Relaxed surfaces of AlFe2Co3 (P-3m1)

Miller indices refer to the conventional cell with roughly a = 4.0 Å, c = 4.9 Å. A slab's termination, or an adsorbate's site, needn't be the most stable one. Unless it was free, the lattice is the bulk crystal's, which may come from another functional.

A (0001) slab (3 Al, 9 Co and 6 Fe atoms, net moment 30.3 μB), relaxed in r2SCAN with the first 6 atoms held:
18
Lattice="4.0023 0 0 -2.0012 3.4661 0 0 0 28.055" pbc="T T F"
Co 2.001 1.155 11.997
Fe 0 2.311 12.741
Co 0 0 13.594
Fe 2.001 1.155 14.447
Co 0 2.311 15.191
Al 0 0 16.058
Co 2.001 1.155 7.164
Fe 0 2.311 7.896
Co 0 0 8.586
Fe 2.001 1.155 9.503
Co 0 2.311 10.265
Al 0 0 11.132
Co 2.001 1.155 16.916
Fe 0 2.311 17.661
Co 0 0 18.485
Fe 2.001 1.155 19.478
Co 0 2.311 20.009
Al 0 0 20.875

A (10-13) slab (14 Al, 42 Co and 28 Fe atoms, net moment 143.7 μB), relaxed in r2SCAN:
84
Lattice="4.0023 0 0 0 23.0132 0 0 0 24.5294" pbc="T T F"
Al 0 23.006 7.171
Co 2.001 1.466 7.432
Co 0 12.963 7.443
Fe 0 2.788 7.622
Fe 2.001 14.367 7.637
Co 2.001 4.173 7.848
Co 0 15.719 7.843
Fe 0 5.579 8.157
Fe 2.001 17.15 8.156
Co 2.001 6.955 8.312
Co 0 18.507 8.346
Al 0 8.392 8.479
Al 2.001 19.952 8.467
Co 2.001 9.81 8.863
Co 0 21.285 8.903
Fe 2.001 22.611 8.938
Fe 0 11.148 9.064
Co 2.001 12.54 9.203
Co 0 1.062 9.331
Fe 0 13.97 9.546
Fe 2.001 2.46 9.593
Co 0 3.833 9.782
Co 2.001 15.356 9.765
Al 2.001 5.238 10.061
Al 0 16.761 10.058
Co 0 6.66 10.322
Co 2.001 18.178 10.326
Fe 2.001 8.026 10.475
Fe 0 19.532 10.516
Co 0 9.418 10.762
Co 2.001 20.929 10.782
Fe 2.001 10.841 11.029
Fe 0 22.34 11.053
Co 2.001 0.686 11.239
Co 0 12.205 11.22
Al 0 2.103 11.546
Al 2.001 13.611 11.515
Co 2.001 3.52 11.833
Co 0 15.028 11.795
Fe 0 4.888 12.009
Fe 2.001 16.394 12.002
Co 2.001 6.297 12.265
Co 0 17.804 12.265
Fe 0 7.706 12.521
Fe 2.001 19.213 12.527
Co 2.001 9.074 12.696
Co 0 20.58 12.734
Al 0 10.491 12.983
Al 2.001 21.996 13.014
Co 0 0.389 13.309
Co 2.001 11.908 13.29
Fe 2.001 1.753 13.501
Fe 0 13.268 13.476
Co 2.001 14.678 13.748
Co 0 3.176 13.767
Fe 0 16.075 14.013
Fe 2.001 4.568 14.055
Co 0 5.934 14.207
Co 2.001 17.429 14.203
Al 2.001 7.356 14.468
Al 0 18.847 14.471
Co 0 8.761 14.747
Co 2.001 20.252 14.764
Fe 2.001 10.134 14.936
Fe 0 21.637 14.984
Co 0 11.532 15.198
Co 2.001 0.054 15.326
Fe 0 1.446 15.466
Fe 2.001 12.996 15.591
Co 0 14.322 15.627
Co 2.001 2.784 15.667
Al 0 4.202 16.05
Al 2.001 15.656 16.062
Co 2.001 5.639 16.218
Co 0 17.1 16.184
Fe 0 7.015 16.372
Fe 2.001 18.457 16.374
Co 2.001 8.421 16.681
Co 0 19.888 16.686
Fe 0 9.806 16.907
Fe 2.001 21.241 16.892
Co 2.001 11.128 17.098
Co 0 22.644 17.087
Al 0 12.601 17.358
